Relaxed crystal structures

WMoF6 (R-3), relaxed in r2SCAN+U:
{"group": "R-3", "cell": {"a": 5.161, "c": 14.801}, "sites": [["Mo", "3a", 0, 0, 0], ["W", "3b", 0, 0, 0.5], ["F", "18f", 0.3094, -0.0245, 0.0826]]}

HgMoF3 (Pm-3m), relaxed in r2SCAN+U:
{"group": "Pm-3m", "cell": {"a": 4.243}, "sites": [["Hg", "1b", 0.5, 0.5, 0.5], ["Mo", "1a", 0, 0, 0], ["F", "3d", 0.5, 0, 0]]}

CsMo2F7 (P4/mmm), relaxed in r2SCAN+U:
{"group": "P4/mmm", "cell": {"a": 4.121, "c": 10.883}, "sites": [["Cs", "1d", 0.5, 0.5, 0.5], ["Mo", "2g", 0, 0, 0.1907], ["F", "1a", 0, 0, 0], ["F", "4i", 0, 0.5, 0.1953], ["F", "2g", 0, 0, 0.3754]]}

RbMo2F7 (I4/mmm), relaxed in r2SCAN+U:
{"group": "I4/mmm", "cell": {"a": 4.186, "c": 15.838}, "sites": [["Rb", "2b", 0, 0, 0.5], ["Mo", "4e", 0, 0, 0.14], ["F", "2a", 0, 0, 0], ["F", "8g", 0, 0.5, 0.1228], ["F", "4e", 0, 0, 0.2619]]}
